Relaxed point defects in ReB4 (P63/mmc)

Each is one defect in a periodic cell, named by the atoms that it adds and removes. Nearby atoms may have rearranged, and its site needn't be the most stable one. Unless it was free, the lattice is the bulk crystal's, which may come from another functional.

One interstitial H atom (B24HRe6), relaxed in r2SCAN with the lattice free:
31
Lattice="-4.4128 -2.5477 0 4.4128 -2.5477 0 0 0 10.8179" pbc="T T T"
B 0.001 -3.43 0.481
B -1.47 -0.882 0.481
B 1.472 -0.881 0.481
B -2.941 -1.732 1.28
B 0 -1.731 1.28
B 2.943 -1.731 1.28
Re 0 -3.43 2.727
Re -1.469 -0.882 2.727
Re 1.472 -0.881 2.727
B -2.941 -1.733 4.174
B 0 -1.73 4.174
B 2.944 -1.73 4.174
B 0 -3.43 4.973
B -1.469 -0.882 4.973
B 1.472 -0.881 4.973
B -2.941 -1.73 5.873
B 0.002 -1.731 5.873
B 2.942 -1.731 5.873
B -0.003 -3.432 6.666
B -1.466 -0.884 6.666
B 1.472 -0.877 6.666
Re -1.436 -4.259 8.136
Re -2.941 -1.77 8.136
Re -0.033 -1.711 8.136
H 1.472 -2.58 8.358
B -0.013 -3.438 9.606
B -1.456 -0.89 9.606
B 1.472 -0.866 9.606
B -2.941 -1.73 10.399
B 0.002 -1.732 10.399
B 2.942 -1.732 10.399
